Relaxed structures: P63/mmc InGaO3(11-20) on Fm-3m AgCl(110)

1 cell of InGaO3(11-20) on 3 of AgCl(110), with [1-100] along [001]; the film is strained by −3.0% and −4.4% in the plane and +4.2% along its normal. The learned potential PET-MAD placed the film on the substrate, for up to three pairs of terminations. DFT then relaxed up to 6 Å on each side of the interface, with the rest of the substrate held and the rest of the film rigid, and the same atoms of each slab alone.

The interface (36 Ag, 36 Cl, 22 Ga, 22 In and 66 O atoms), relaxed in r2SCAN+rVV10:
182
Lattice="0 5.5021 0 -11.6717 0 0 0 0 56" pbc="T T F"
Cl -9.718 0.021 7.418
Cl -5.828 0.021 7.418
Cl -1.937 0.021 7.418
Ag -9.731 2.767 7.74
Ag -5.84 2.767 7.74
Ag -1.95 2.767 7.74
Ag -11.662 0.017 9.309
Ag -7.771 0.017 9.309
Ag -3.88 0.017 9.309
Cl -7.784 2.77 9.539
Cl -3.894 2.77 9.539
Cl -0.003 2.77 9.539
Cl -9.718 0.006 11.393
Cl -5.828 0.006 11.393
Cl -1.937 0.006 11.393
Ag -9.731 2.75 11.482
Ag -5.841 2.75 11.482
Ag -1.95 2.75 11.482
Ag -7.781 0 13.382
Ag -3.891 0 13.382
Ag 0 0 13.382
Cl -7.781 2.751 13.382
Cl -3.891 2.751 13.382
Cl 0 2.751 13.382
Cl -9.726 0 15.327
Cl -5.836 0 15.327
Cl -1.945 0 15.327
Ag -9.726 2.751 15.327
Ag -5.836 2.751 15.327
Ag -1.945 2.751 15.327
Ag -7.781 0 17.272
Ag -3.891 0 17.272
Ag 0 0 17.272
Cl -7.781 2.751 17.272
Cl -3.891 2.751 17.272
Cl 0 2.751 17.272
Cl -9.726 0 19.218
Cl -5.836 0 19.218
Cl -1.945 0 19.218
Ag -9.726 2.751 19.218
Ag -5.836 2.751 19.218
Ag -1.945 2.751 19.218
Ag -7.781 0 21.163
Ag -3.891 0 21.163
Ag 0 0 21.163
Cl -7.781 2.751 21.163
Cl -3.891 2.751 21.163
Cl 0 2.751 21.163
Cl -9.726 0 23.108
Cl -5.836 0 23.108
Cl -1.945 0 23.108
Ag -9.726 2.751 23.108
Ag -5.836 2.751 23.108
Ag -1.945 2.751 23.108
Cl -11.63 2.7 25.03
Cl -7.804 2.697 25.041
Cl -3.916 2.744 25.019
Ag -3.893 5.49 24.955
Ag -7.945 5.461 25.223
Ag -11.43 5.472 25.282
Ag -1.92 2.779 26.838
Cl -2.005 0.038 26.94
Ag -5.926 2.852 26.914
Cl -5.767 0.119 26.963
Ag -9.662 2.206 27.011
Cl -9.662 5.005 27.261
Cl -0.073 2.209 28.724
Cl -3.89 3.192 28.655
Cl -7.687 2.268 28.943
Ag -3.796 0.364 29.092
Ag -6.645 4.731 29.184
Ag -1.084 4.684 29.165
O -4.211 1.357 31.102
O -1.994 3.362 31.073
O -5.702 3.601 31.144
O -11.532 5.202 31.053
O -7.863 5.406 31.072
In -6.603 1.668 31.184
In -0.566 1.755 31.188
Ga -3.853 3.218 31.208
Ga -9.701 0.048 31.337
O -10.006 1.855 31.299
O -1.967 0.853 32.697
Ga -3.897 0.624 32.837
O -7.803 2.519 32.797
In -6.9 4.417 32.829
In -1.127 4.436 32.806
Ga -9.732 2.688 32.93
O -3.752 4.247 32.872
O -9.617 4.565 32.941
O -5.818 0.707 32.969
O -11.664 2.698 33.04
O -3.816 1.521 34.564
In -6.858 1.669 34.609
In -1.057 1.683 34.602
O -9.667 1.798 34.617
Ga -3.908 3.435 34.617
O -5.802 3.519 34.572
O -11.667 5.349 34.557
O -7.83 5.29 34.64
Ga -9.757 5.41 34.644
O -2.013 3.568 34.65
Ga -3.898 0.722 36.333
O -5.808 0.808 36.334
O -1.988 0.785 36.333
O -7.822 2.549 36.333
O -11.643 2.572 36.334
Ga -9.732 2.632 36.334
O -3.898 4.329 36.333
In -6.815 4.429 36.333
In -0.979 4.43 36.333
O -9.732 4.528 36.334
O -3.898 1.578 38.064
In -6.815 1.678 38.065
In -0.979 1.679 38.065
O -9.732 1.777 38.065
Ga -3.898 3.473 38.064
O -1.988 3.536 38.064
O -5.808 3.559 38.065
O -11.643 5.324 38.065
O -7.822 5.3 38.064
Ga -9.732 5.383 38.065
Ga -3.898 0.722 39.795
O -5.808 0.808 39.796
O -1.988 0.785 39.796
O -7.822 2.549 39.796
O -11.643 2.572 39.796
Ga -9.732 2.632 39.796
O -3.898 4.329 39.795
In -6.815 4.429 39.796
In -0.979 4.43 39.796
O -9.732 4.528 39.796
O -3.898 1.578 41.527
In -6.815 1.678 41.527
In -0.979 1.679 41.527
O -9.732 1.777 41.528
Ga -3.898 3.473 41.527
O -1.988 3.536 41.527
O -5.808 3.559 41.528
O -11.643 5.324 41.528
O -7.822 5.3 41.527
Ga -9.732 5.383 41.528
Ga -3.898 0.722 43.258
O -5.808 0.808 43.259
O -1.988 0.785 43.258
O -7.822 2.549 43.258
O -11.643 2.572 43.259
Ga -9.732 2.632 43.259
O -3.898 4.329 43.258
In -6.815 4.429 43.258
In -0.979 4.43 43.258
O -9.732 4.528 43.259
O -2.001 3.567 44.949
O -7.835 5.287 44.949
O -3.822 1.53 45.005
In -6.877 1.668 44.979
In -1.041 1.686 44.974
O -9.657 1.824 45.005
Ga -3.913 3.431 44.95
O -5.816 3.507 45.034
O -11.651 5.352 45.036
Ga -9.748 5.426 44.95
O -5.816 0.64 46.55
O -11.655 2.711 46.55
Ga -3.893 0.618 46.71
Ga -9.732 2.735 46.709
O -3.747 4.242 46.691
O -9.577 4.614 46.69
O -1.967 0.832 46.824
O -7.805 2.522 46.827
In -6.94 4.417 46.82
In -1.103 4.439 46.82
Ga -9.693 0.176 48.258
Ga -3.856 3.178 48.259
O -4.214 1.357 48.416
In -6.468 1.618 48.354
In -0.635 1.736 48.354
O -10.053 1.997 48.415
O -5.692 3.553 48.524
O -11.528 5.303 48.523
O -7.85 0.06 48.558
O -2.015 3.293 48.558

The strained slab of P63/mmc InGaO3(11-20) alone (22 Ga, 22 In and 66 O atoms), relaxed in r2SCAN+rVV10:
110
Lattice="0 5.5021 0 -11.6717 0 0 0 0 30.72" pbc="T T F"
O -7.864 0.061 6.595
O -2.029 3.298 6.595
O -5.706 3.559 6.643
O -11.54 5.302 6.644
O -4.228 1.368 6.741
O -10.064 1.991 6.742
In -6.482 1.619 6.812
In -0.647 1.74 6.813
Ga -9.706 0.175 6.893
Ga -3.871 3.184 6.892
O -1.983 0.843 8.329
O -7.819 2.516 8.328
In -6.956 4.418 8.339
In -1.12 4.443 8.34
Ga -3.907 0.623 8.442
Ga -9.744 2.735 8.443
O -3.748 4.248 8.459
O -9.583 4.613 8.46
O -5.827 0.647 8.608
O -11.663 2.712 8.609
O -3.829 1.533 10.15
O -5.823 3.514 10.117
O -11.658 5.351 10.116
In -6.889 1.672 10.179
In -1.053 1.688 10.183
O -9.667 1.826 10.151
Ga -3.924 3.435 10.201
O -2.016 3.573 10.208
O -7.851 5.287 10.21
Ga -9.759 5.426 10.201
Ga -3.909 0.724 11.898
O -5.818 0.81 11.899
O -1.998 0.787 11.898
O -11.653 2.575 11.899
Ga -9.742 2.635 11.899
O -7.833 2.551 11.898
O -3.909 4.331 11.898
In -6.825 4.431 11.898
In -0.99 4.432 11.898
O -9.742 4.53 11.899
O -3.909 1.58 13.629
In -6.825 1.68 13.629
In -0.99 1.681 13.629
O -9.742 1.779 13.63
Ga -3.909 3.475 13.629
O -1.998 3.538 13.629
O -5.818 3.561 13.63
O -11.653 5.326 13.63
O -7.833 5.302 13.629
Ga -9.742 5.386 13.63
Ga -3.909 0.724 15.36
O -5.818 0.81 15.361
O -1.998 0.787 15.36
O -11.653 2.575 15.361
Ga -9.742 2.635 15.361
O -7.833 2.551 15.36
O -3.909 4.331 15.36
In -6.825 4.431 15.361
In -0.99 4.432 15.361
O -9.742 4.53 15.361
O -3.909 1.58 17.091
In -6.825 1.68 17.092
In -0.99 1.681 17.092
O -9.742 1.779 17.092
Ga -3.909 3.475 17.091
O -1.998 3.538 17.092
O -5.818 3.561 17.092
O -11.653 5.326 17.092
O -7.833 5.302 17.092
Ga -9.742 5.386 17.092
Ga -3.909 0.724 18.823
O -5.818 0.81 18.823
O -1.998 0.787 18.823
O -11.653 2.575 18.824
Ga -9.742 2.635 18.824
O -7.833 2.551 18.823
O -3.909 4.331 18.823
In -6.825 4.431 18.823
In -0.99 4.432 18.823
O -9.742 4.53 18.823
In -6.887 1.671 20.544
In -1.052 1.688 20.539
Ga -3.923 3.433 20.515
O -2.011 3.569 20.514
O -7.846 5.29 20.513
Ga -9.758 5.428 20.515
O -3.833 1.533 20.57
O -9.668 1.826 20.57
O -5.827 3.509 20.599
O -11.662 5.354 20.601
O -5.827 0.642 22.115
O -11.665 2.713 22.115
Ga -3.904 0.621 22.275
Ga -9.743 2.737 22.274
O -3.757 4.244 22.256
O -9.587 4.616 22.255
O -1.978 0.834 22.389
O -7.815 2.524 22.391
In -6.95 4.419 22.385
In -1.113 4.441 22.385
Ga -9.703 0.178 23.823
Ga -3.866 3.18 23.824
In -6.478 1.62 23.919
In -0.646 1.738 23.919
O -4.225 1.36 23.981
O -10.063 1.999 23.98
O -7.86 0.062 24.123
O -2.026 3.296 24.122
O -5.702 3.555 24.088
O -11.538 5.305 24.088
